Relaxed structures: P-6m2 TaN(10-10) on Pnma GaO2H(100)

3 cells of TaN(10-10) on 2 of GaO2H(100), with [0001] along [010]; the film is strained by +3.0% and +1.9% in the plane and −0.8% along its normal. The learned potential PET-MAD placed the film on the substrate, for up to three pairs of terminations. DFT then relaxed up to 6 Å on each side of the interface, with the rest of the substrate held and the rest of the film rigid, and the same atoms of each slab alone.

The interface (16 Ga, 16 H, 15 N, 32 O and 15 Ta atoms), relaxed in r2SCAN+rVV10:
94
Lattice="2.968 0 0 0 8.9584 0 0 0 44.8" pbc="T T F"
O 0.743 0.598 7.041
O 0.743 5.077 7.041
H 0.743 1.562 7.209
H 0.743 6.041 7.209
Ga 2.225 4.251 8.036
Ga 2.225 8.73 8.036
O 0.741 3.043 8.416
O 0.741 7.522 8.416
O 2.224 0.855 9.592
O 2.224 5.334 9.592
Ga 0.74 1.997 10.035
Ga 0.74 6.477 10.035
H 2.225 4.064 10.568
H 2.225 8.543 10.568
O 2.227 3.116 10.894
O 2.227 7.595 10.894
O 0.742 1.352 11.996
O 0.742 5.831 11.996
H 0.742 0.406 12.343
H 0.742 4.886 12.343
Ga 2.226 2.479 12.846
Ga 2.226 6.959 12.846
O 0.742 3.614 13.337
O 0.742 8.094 13.337
O 2.226 1.375 14.44
O 2.226 5.854 14.44
Ga 0.742 0.24 14.931
Ga 0.742 4.719 14.931
H 2.226 2.646 15.434
H 2.226 7.125 15.434
O 2.226 3.592 15.781
O 2.226 8.071 15.781
O 0.742 0.887 16.878
O 0.742 5.367 16.878
H 0.742 1.833 17.225
H 0.742 6.313 17.225
Ga 2.226 4.239 17.727
Ga 2.226 8.719 17.727
O 0.742 3.105 18.218
O 0.742 7.584 18.218
O 2.226 0.865 19.322
O 2.226 5.344 19.322
Ga 0.742 2 19.813
Ga 0.742 6.479 19.813
H 2.226 4.073 20.316
H 2.226 8.552 20.316
O 2.226 3.127 20.663
O 2.226 7.606 20.663
O 0.743 1.37 21.708
O 0.743 5.801 21.838
H 0.743 0.424 21.986
H 0.742 4.857 22.219
Ga 2.227 2.559 22.546
Ga 2.226 6.845 22.738
O 0.743 3.624 23.134
O 0.742 7.99 23.163
O 2.225 1.347 24.005
O 2.227 5.769 24.449
Ga 0.741 0.299 24.568
H 2.227 2.425 24.939
Ga 0.742 4.576 24.93
H 2.225 7.414 25.375
O 2.226 3.28 25.479
O 2.225 8.396 25.514
N 0.741 1.369 26.995
N 0.742 4.545 27.072
N 0.741 7.312 27.28
Ta 2.225 2.902 27.584
Ta 2.225 8.864 27.686
Ta 2.225 5.921 27.821
N 0.741 2.898 29.387
N 0.741 5.87 29.524
N 0.741 8.903 29.454
Ta 2.225 1.42 30.259
Ta 2.225 4.371 30.282
Ta 2.225 7.394 30.312
N 0.741 1.409 31.959
N 0.741 4.395 31.959
N 0.741 7.381 31.959
Ta 2.225 2.902 32.798
Ta 2.225 5.888 32.798
Ta 2.225 8.874 32.798
N 0.737 2.901 34.466
N 0.737 5.887 34.466
N 0.737 8.873 34.466
Ta 2.229 1.411 35.314
Ta 2.229 4.397 35.314
Ta 2.229 7.383 35.314
N 0.741 1.411 36.998
N 0.741 4.397 36.998
N 0.741 7.383 36.998
Ta 2.226 2.904 37.767
Ta 2.226 5.89 37.767
Ta 2.226 8.876 37.767

The strained slab of P-6m2 TaN(10-10) alone (15 N and 15 Ta atoms), relaxed in r2SCAN+rVV10:
30
Lattice="2.968 0 0 0 8.9584 0 0 0 24" pbc="T T F"
N 0.738 1.385 6.695
N 0.738 4.371 6.694
N 0.738 7.357 6.695
Ta 2.223 2.878 7.274
Ta 2.223 5.864 7.274
Ta 2.224 8.85 7.274
N 0.737 2.877 9.027
N 0.736 5.864 9.027
N 0.737 8.85 9.027
Ta 2.221 1.385 9.85
Ta 2.221 4.371 9.85
Ta 2.221 7.357 9.85
N 0.736 1.386 11.527
N 0.736 4.372 11.527
N 0.736 7.358 11.527
Ta 2.22 2.879 12.366
Ta 2.22 5.865 12.366
Ta 2.22 8.851 12.366
N 0.732 2.877 14.034
N 0.732 5.863 14.034
N 0.732 8.849 14.034
Ta 2.224 1.387 14.883
Ta 2.224 4.373 14.883
Ta 2.224 7.359 14.883
N 0.736 1.387 16.566
N 0.736 4.373 16.566
N 0.736 7.359 16.566
Ta 2.221 2.88 17.336
Ta 2.221 5.866 17.336
Ta 2.221 8.852 17.336
